Relaxed structures: La3IrIn3Sn2

The amount of Y in La3IrIn3Sn2 was varied, by putting it in place of one La atom in cells of 27 and 18 atoms. In each cell the atoms and the lattice relaxed.

La3IrIn3Sn2 (P-62m), relaxed in PBEsol:
{"group": "P-62m", "cell": {"a": 7.682, "c": 4.545}, "sites": [["In", "3f", 0, 0.2302, 0], ["Ir", "1b", 0, 0, 0.5], ["La", "3g", 0, 0.6094, 0.5], ["Sn", "2c", "1/3", "2/3", 0]]}

La3IrIn3Sn2 (P-62m), relaxed in r2SCAN+SOC:
{"group": "P-62m", "cell": {"a": 7.78, "c": 4.602}, "sites": [["In", "3g", 0, 0.2282, 0.5], ["Ir", "1a", 0, 0, 0], ["La", "3f", 0, 0.6108, 0], ["Sn", "2d", "1/3", "2/3", 0.5]]}

La3IrIn3Sn2 (P-62m), relaxed in HSE06:
{"group": "P-62m", "cell": {"a": 7.755, "c": 4.585}, "sites": [["In", "3g", 0, 0.2288, 0.5], ["Ir", "1a", 0, 0, 0], ["La", "3f", 0, 0.6094, 0], ["Sn", "2d", "1/3", "2/3", 0.5]]}

La3IrIn3Sn2 (P-62m), relaxed in HSE03:
{"group": "P-62m", "cell": {"a": 7.765, "c": 4.589}, "sites": [["In", "3g", 0, 0.2289, 0.5], ["Ir", "1a", 0, 0, 0], ["La", "3f", 0, 0.6098, 0], ["Sn", "2d", "1/3", "2/3", 0.5]]}

Y substituting for La in La3IrIn3Sn2 (P-62m), 11.1% Y, relaxed in r2SCAN:
27
Lattice="-3.8536 -6.713 4.5868 7.7405 -0.0192 4.5868 -3.8864 6.7314 4.586" pbc="T T T"
In -0.87 -1.545 2.28
In 1.773 -0.02 2.28
In -0.884 1.53 2.302
La -2.348 -4.092 4.59
La 1.513 -2.621 4.6
La -3.012 0.014 4.593
Ir 0.009 -0.016 4.584
La 4.717 -0.013 4.59
La 1.494 2.615 4.593
Y -2.414 4.182 4.582
Ir -3.869 6.701 4.581
Sn -3.839 2.282 6.85
Sn -0.057 4.466 6.85
Sn 0.008 -4.494 6.883
Sn -3.91 -2.253 6.908
Sn 3.888 -2.254 6.883
In -0.889 -1.536 6.888
In 1.774 0.002 6.888
In -0.889 1.54 6.867
Sn 3.906 2.26 6.908
La 1.514 -2.622 9.163
La -3.022 0.007 9.162
Ir 0.002 -0.003 9.183
La 1.505 2.621 9.162
In -0.882 -1.548 11.471
In 1.782 -0.01 11.471
In -0.881 1.525 11.47

Y substituting for La in La3IrIn3Sn2 (P-62m), 11.1% Y, relaxed in PBEsol:
27
Lattice="-3.8077 -6.6331 4.5255 7.6483 -0.019 4.5255 -3.8401 6.6513 4.5247" pbc="T T T"
In -0.868 -1.539 2.25
In 1.767 -0.018 2.25
In -0.88 1.525 2.27
La -2.313 -4.032 4.528
La 1.502 -2.601 4.537
La -2.99 0.012 4.531
Ir 0.01 -0.017 4.523
La 4.648 -0.013 4.528
La 1.485 2.595 4.531
Y -2.375 4.114 4.52
Ir -3.826 6.626 4.52
Sn 0.008 -4.438 6.791
Sn -3.86 -2.224 6.815
Sn 3.839 -2.226 6.791
In -0.887 -1.532 6.796
In 1.77 0.002 6.796
In -0.885 1.532 6.775
Sn 3.856 2.231 6.815
Sn -3.796 2.253 6.759
Sn -0.053 4.414 6.759
La 1.502 -2.602 9.043
La -2.998 0.009 9.04
La 1.491 2.601 9.04
Ir 0.003 -0.005 9.058
In -0.881 -1.54 11.317
In 1.775 -0.007 11.317
In -0.879 1.522 11.318

Y substituting for La in La3IrIn3Sn2 (P-62m), 11.1% Y, relaxed in r2SCAN+SOC:
27
Lattice="-3.8553 -6.7151 4.5811 7.7431 -0.0187 4.5811 -3.8875 6.7333 4.5805" pbc="T T T"
In -0.87 -1.546 2.278
In 1.774 -0.019 2.278
In -0.884 1.531 2.299
La -2.347 -4.091 4.584
La 1.515 -2.625 4.594
La -3.016 0.013 4.588
Ir 0.009 -0.016 4.578
La 4.717 -0.013 4.584
La 1.496 2.618 4.588
Y -2.414 4.182 4.576
Ir -3.87 6.703 4.575
Sn -3.841 2.284 6.841
Sn -0.057 4.468 6.841
Sn 0.007 -4.495 6.874
Sn -3.912 -2.253 6.9
Sn 3.889 -2.254 6.874
In -0.89 -1.536 6.879
In 1.775 0.003 6.879
In -0.889 1.54 6.858
Sn 3.907 2.261 6.9
La 1.516 -2.626 9.152
La -3.025 0.008 9.151
Ir 0.003 -0.005 9.171
La 1.506 2.624 9.151
In -0.883 -1.548 11.457
In 1.782 -0.009 11.457
In -0.881 1.526 11.456

Y substituting for La in La3IrIn3Sn2 (P-62m), 11.1% Y, relaxed in HSE06:
27
Lattice="-3.8434 -6.6931 4.5679 7.7181 -0.0181 4.5679 -3.8744 6.7106 4.5673" pbc="T T T"
In -0.87 -1.543 2.273
In 1.771 -0.018 2.273
In -0.883 1.53 2.292
La -2.336 -4.07 4.571
La 1.515 -2.625 4.583
La -3.015 0.014 4.574
Ir 0.01 -0.017 4.566
La 4.692 -0.012 4.571
La 1.495 2.618 4.574
Y -2.4 4.157 4.563
Ir -3.854 6.675 4.562
In -0.888 1.539 6.84
Sn -3.831 2.273 6.823
Sn -0.052 4.454 6.823
Sn 0.007 -4.479 6.855
Sn -3.896 -2.245 6.878
Sn 3.875 -2.245 6.855
In -0.889 -1.535 6.86
In 1.774 0.003 6.86
Sn 3.892 2.251 6.878
La 1.516 -2.626 9.124
La -3.027 0.009 9.124
Ir 0.002 -0.004 9.143
La 1.506 2.626 9.124
In -0.884 -1.545 11.421
In 1.78 -0.007 11.421
In -0.88 1.525 11.423

Y substituting for La in La3IrIn3Sn2 (P-62m), 11.1% Y, relaxed in HSE03:
27
Lattice="-3.8486 -6.702 4.5705 7.7284 -0.018 4.5705 -3.8794 6.7194 4.5699" pbc="T T T"
In -0.872 -1.545 2.274
In 1.774 -0.018 2.274
In -0.885 1.532 2.294
La -2.34 -4.077 4.574
La 1.516 -2.626 4.585
La -3.017 0.014 4.577
Ir 0.01 -0.017 4.569
La 4.701 -0.012 4.574
La 1.496 2.619 4.577
Y -2.404 4.164 4.566
Ir -3.859 6.684 4.564
In -0.89 1.541 6.844
Sn -3.836 2.276 6.827
Sn -0.053 4.46 6.827
Sn 0.007 -4.485 6.859
Sn -3.901 -2.248 6.883
Sn 3.88 -2.248 6.859
In -0.891 -1.538 6.863
In 1.777 0.003 6.863
Sn 3.897 2.255 6.883
La 1.517 -2.627 9.129
La -3.028 0.008 9.13
Ir 0.002 -0.004 9.149
La 1.507 2.627 9.13
In -0.885 -1.547 11.428
In 1.782 -0.007 11.428
In -0.882 1.528 11.429

Y substituting for La in La3IrIn3Sn2 (P-62m), 16.7% Y, relaxed in r2SCAN:
{"group": "Amm2", "cell": {"a": 9.153, "b": 13.35, "c": 7.77}, "sites": [["In", "4c", 0.2523, 0, 0.7728], ["In", "8f", 0.2522, 0.1148, 0.1156], ["Ir", "2a", 0, 0, 0.0012], ["Ir", "2b", 0.5, 0, 0.0063], ["La", "2a", 0, 0, 0.3889], ["La", "4d", 0, 0.1952, 0.8047], ["La", "4e", 0.5, 0.1953, 0.8037], ["Sn", "8f", 0.2533, 0.1633, 0.4995], ["Y", "2b", 0.5, 0, 0.3806]]}

Y substituting for La in La3IrIn3Sn2 (P-62m), 16.7% Y, relaxed in PBEsol:
{"group": "Amm2", "cell": {"a": 9.032, "b": 13.188, "c": 7.681}, "sites": [["In", "4c", 0.2521, 0, 0.771], ["In", "8f", 0.252, 0.1158, 0.1164], ["Ir", "2a", 0, 0, 0.0015], ["Ir", "2b", 0.5, 0, 0.0059], ["La", "2a", 0, 0, 0.3905], ["La", "4d", 0, 0.1962, 0.8037], ["La", "4e", 0.5, 0.1961, 0.8031], ["Sn", "8f", 0.2532, 0.1636, 0.4994], ["Y", "2b", 0.5, 0, 0.3831]]}

Y substituting for La in La3IrIn3Sn2 (P-62m), 16.7% Y, relaxed in r2SCAN+SOC:
{"group": "Amm2", "cell": {"a": 9.142, "b": 13.354, "c": 7.773}, "sites": [["In", "4c", 0.2522, 0, 0.7729], ["In", "8f", 0.2521, 0.1148, 0.1157], ["Ir", "2a", 0, 0, 0.0012], ["Ir", "2b", 0.5, 0, 0.0062], ["La", "2a", 0, 0, 0.3893], ["La", "4d", 0, 0.1954, 0.8045], ["La", "4e", 0.5, 0.1954, 0.8036], ["Sn", "8f", 0.2534, 0.1633, 0.4994], ["Y", "2b", 0.5, 0, 0.3807]]}

Y substituting for La in La3IrIn3Sn2 (P-62m), 16.7% Y, relaxed in HSE06:
{"group": "Amm2", "cell": {"a": 9.118, "b": 13.309, "c": 7.747}, "sites": [["In", "4c", 0.2521, 0, 0.7723], ["In", "8f", 0.2519, 0.1151, 0.1157], ["Ir", "2a", 0, 0, 0.0014], ["Ir", "2b", 0.5, 0, 0.0071], ["La", "2a", 0, 0, 0.3907], ["La", "4d", 0, 0.1961, 0.8036], ["La", "4e", 0.5, 0.196, 0.803], ["Sn", "8f", 0.2532, 0.1636, 0.4995], ["Y", "2b", 0.5, 0, 0.3824]]}

Y substituting for La in La3IrIn3Sn2 (P-62m), 16.7% Y, relaxed in HSE03:
{"group": "Amm2", "cell": {"a": 9.124, "b": 13.328, "c": 7.757}, "sites": [["In", "4c", 0.2521, 0, 0.7723], ["In", "8f", 0.2519, 0.1151, 0.1157], ["Ir", "2a", 0, 0, 0.0013], ["Ir", "2b", 0.5, 0, 0.0071], ["La", "2a", 0, 0, 0.3903], ["La", "4d", 0, 0.1959, 0.8038], ["La", "4e", 0.5, 0.1958, 0.8032], ["Sn", "8f", 0.2532, 0.1636, 0.4994], ["Y", "2b", 0.5, 0, 0.382]]}
